Relaxed point defects in GaAl3O6 (R-3)

Each is one defect in a periodic cell, named by the atoms that it adds and removes. Nearby atoms may have rearranged, and its site needn't be the most stable one. Unless it was free, the lattice is the bulk crystal's, which may come from another functional.

One interstitial Be atom (Al24BeGa8O48, charge +2), relaxed in r2SCAN:
81
Lattice="-9.632 0 0 -4.816 -8.3415 0 -4.816 -2.7805 8.7443" pbc="T T T"
Al -12.042 -6.959 0.212
Al -7.21 -6.976 0.211
Al -9.61 -2.783 0.212
Al -4.803 -2.791 0.357
O -8.876 -6.823 1.017
O -11.075 -5.594 1.018
O -8.912 -4.303 1.016
O -6.539 -8.471 1.079
O -11.345 -8.434 1.102
O -13.672 -6.793 1.08
O -6.282 -5.634 1.101
O -4.148 -4.309 1.119
O -11.237 -2.65 1.103
O -6.447 -2.604 1.12
O -8.653 -1.455 1.081
O -3.82 -1.464 1.121
Ga -14.438 -8.353 1.876
Ga -9.609 -8.367 1.886
Ga -12.049 -4.187 1.885
Ga -7.207 -4.164 1.887
Al -9.618 -5.574 2.177
Al -4.805 -5.579 2.468
Al -7.218 -1.398 2.468
Al -2.391 -1.399 2.468
O -12.942 -8.363 3.303
O -8.141 -8.347 3.313
O -5.544 -7.055 3.305
O -10.337 -6.918 3.335
O -12.762 -5.468 3.314
O -8.093 -5.519 3.333
O -10.423 -4.284 3.338
O -5.739 -4.201 3.311
O -7.958 -2.904 3.315
O -3.114 -2.901 3.312
O -10.377 -1.302 3.305
O -5.557 -1.276 3.312
Al -12.058 -6.979 4.133
Al -7.188 -6.979 4.134
Al -9.619 -2.761 4.135
Al -4.805 -2.793 4.154
Be -9.633 -5.567 4.378
Al -14.438 -8.354 4.587
Al -9.623 -8.383 4.608
Al -12.058 -4.165 4.61
Al -7.185 -4.169 4.608
O -13.686 -9.87 5.431
O -8.866 -9.844 5.437
O -16.128 -8.246 5.431
O -11.285 -8.241 5.428
O -13.502 -6.944 5.431
O -8.818 -6.86 5.401
O -6.478 -5.677 5.429
O -11.141 -5.623 5.404
O -8.907 -4.228 5.406
O -13.699 -4.09 5.439
O -11.102 -2.799 5.429
O -6.3 -2.784 5.438
Al -16.852 -9.746 6.275
Al -12.023 -9.749 6.275
Al -14.435 -5.566 6.275
Al -9.62 -5.574 6.572
Ga -12.036 -6.983 6.856
Ga -7.191 -6.959 6.855
Ga -9.635 -2.778 6.857
Ga -4.804 -2.792 6.868
O -15.422 -9.681 7.623
O -12.794 -8.543 7.622
O -8.004 -8.495 7.639
O -15.092 -6.837 7.623
O -12.958 -5.512 7.64
O -7.898 -2.713 7.64
O -10.589 -9.691 7.662
O -10.33 -6.844 7.723
O -8.164 -5.553 7.725
O -5.569 -4.353 7.663
O -10.365 -4.325 7.727
O -12.702 -2.676 7.663
Al -14.437 -8.354 8.39
Al -9.63 -8.363 8.53
Al -12.032 -4.17 8.531
Al -7.199 -4.187 8.531

One interstitial Be atom (Al24BeGa8O48), loosely relaxed in r2SCAN:
81
Lattice="-9.632 0 0 -4.816 -8.3415 0 -4.816 -2.7805 8.7443" pbc="T T T"
Al -4.818 -2.913 0.222
Al -9.651 -2.772 0.221
Al -12.076 -6.922 0.267
Al -7.193 -6.918 0.259
Ga -4.981 -0.331 0.827
O -11.68 -8.478 1.099
O -6.579 -8.462 1.09
O -13.719 -6.798 1.093
O -11.06 -5.588 1.108
O -6.226 -5.572 1.086
O -4.116 -4.356 1.078
O -8.951 -4.171 1.115
O -11.222 -2.647 1.088
O -6.451 -2.61 1.088
O -3.731 -1.783 1.076
O -8.763 -1.475 1.083
O -8.645 -6.452 1.259
Ga -14.459 -8.365 1.903
Ga -12.05 -4.136 1.902
Ga -7.21 -4.149 1.916
Be -9.087 -7.555 2.322
Al -4.801 -5.562 2.472
Al -9.614 -5.369 2.493
Al -2.45 -1.378 2.452
Al -7.169 -1.346 2.524
O -12.951 -8.322 3.341
O -8.086 -8.263 3.311
O -5.553 -7.019 3.328
O -10.266 -6.949 3.31
O -12.759 -5.454 3.313
O -5.705 -4.165 3.316
O -10.545 -4.102 3.348
O -3.134 -2.862 3.342
O -7.956 -2.832 3.338
O -10.407 -1.26 3.326
O -7.96 -5.386 3.389
O -5.587 -1.313 3.4
Al -11.987 -6.929 4.135
Al -9.622 -2.72 4.147
Al -7.184 -6.904 4.209
Al -4.812 -2.767 4.152
Al -9.635 -8.375 4.554
Al -14.429 -8.303 4.603
Al -12.032 -4.138 4.615
Al -7.214 -4.137 4.62
O -8.869 -9.813 5.443
O -11.282 -8.213 5.44
O -8.698 -6.976 5.436
O -13.7 -4.07 5.444
O -13.683 -9.798 5.456
O -16.085 -8.245 5.48
O -13.517 -6.917 5.45
O -11.252 -5.614 5.469
O -6.454 -5.643 5.46
O -8.892 -4.054 5.472
O -6.325 -2.774 5.492
O -11.117 -2.745 5.474
Al -9.574 -5.596 6.242
Al -16.874 -9.727 6.303
Al -12.026 -9.697 6.295
Al -14.437 -5.547 6.284
Ga -12.039 -6.935 6.841
Ga -4.829 -2.781 6.843
Ga -9.621 -2.748 6.799
Ga -7.195 -6.973 6.868
O -8.195 -5.535 7.601
O -12.741 -2.655 7.63
O -15.378 -9.685 7.749
O -10.601 -9.676 7.666
O -12.796 -8.491 7.671
O -7.983 -8.512 7.683
O -15.109 -6.841 7.675
O -10.305 -6.84 7.655
O -13.006 -5.505 7.652
O -5.592 -4.341 7.653
O -7.926 -2.67 7.722
O -10.394 -4.231 7.823
Al -9.632 -8.369 8.523
Al -7.213 -4.229 8.521
Al -14.412 -8.301 8.579
Al -12.167 -4.166 8.551

One interstitial Be atom (Al24BeGa8O48, charge +1, atomic moments summing to 0.8 μB), relaxed in r2SCAN:
81
Lattice="-9.632 0 0 -4.816 -8.3415 0 -4.816 -2.7805 8.7443" pbc="T T T"
Al -7.22 -6.972 0.24
Al -9.657 -2.774 0.24
Al -4.803 -2.764 0.24
O -6.559 -8.475 1.079
O -11.389 -8.273 1.132
O -13.516 -6.857 1.132
O -8.888 -6.788 1.093
O -6.119 -5.803 1.099
O -11.224 -5.722 1.133
O -9.193 -4.312 1.098
O -4.129 -4.301 1.092
O -11.289 -2.597 1.08
O -6.367 -2.395 1.098
O -8.664 -1.422 1.093
O -3.834 -1.44 1.08
Ga -7.227 -4.17 1.699
Ga -14.49 -8.352 1.878
Ga -9.606 -8.368 1.877
Ga -12.035 -4.134 1.879
Be -12.045 -6.958 2.196
Al -9.6 -5.533 2.486
Al -4.859 -5.545 2.487
Al -7.218 -1.434 2.486
Al -2.41 -1.39 2.456
O -8.158 -8.338 3.299
O -12.841 -8.248 3.267
O -5.536 -7.064 3.319
O -10.514 -6.998 3.27
O -12.765 -5.607 3.271
O -7.99 -5.485 3.324
O -10.575 -4.188 3.318
O -5.705 -4.175 3.323
O -7.981 -2.854 3.321
O -3.149 -2.895 3.3
O -10.368 -1.279 3.3
O -5.566 -1.262 3.319
Al -7.233 -6.942 4.14
Al -9.622 -2.78 4.14
Al -4.822 -2.791 4.14
Al -12.042 -6.95 4.432
Al -7.226 -4.17 4.533
Al -9.638 -8.362 4.605
Al -14.469 -8.328 4.606
Al -12.022 -4.161 4.606
O -13.677 -9.795 5.422
O -8.878 -9.849 5.406
O -16.137 -8.243 5.407
O -8.763 -6.946 5.424
O -6.48 -5.661 5.429
O -13.689 -4.111 5.425
O -8.891 -4.072 5.43
O -11.114 -2.76 5.408
O -6.311 -2.778 5.431
O -11.274 -8.244 5.505
O -13.549 -6.97 5.505
O -11.306 -5.637 5.505
Al -16.86 -9.732 6.169
Al -12.03 -9.747 6.294
Al -14.471 -5.564 6.294
Al -9.627 -5.542 6.294
Ga -7.24 -6.937 6.821
Ga -9.613 -2.775 6.822
Ga -4.824 -2.799 6.822
Ga -12.042 -6.952 7.032
O -15.401 -9.653 7.604
O -8.022 -8.509 7.604
O -12.702 -2.691 7.605
O -10.565 -9.705 7.657
O -12.807 -8.53 7.704
O -15.165 -6.853 7.658
O -10.292 -6.824 7.705
O -13.027 -5.5 7.703
O -8.191 -5.507 7.657
O -10.394 -4.296 7.657
O -5.585 -4.339 7.658
O -7.9 -2.667 7.658
Al -14.461 -8.344 8.52
Al -9.626 -8.35 8.52
Al -12.039 -4.16 8.519
Al -7.226 -4.172 8.498
Al -16.858 -9.73 8.722
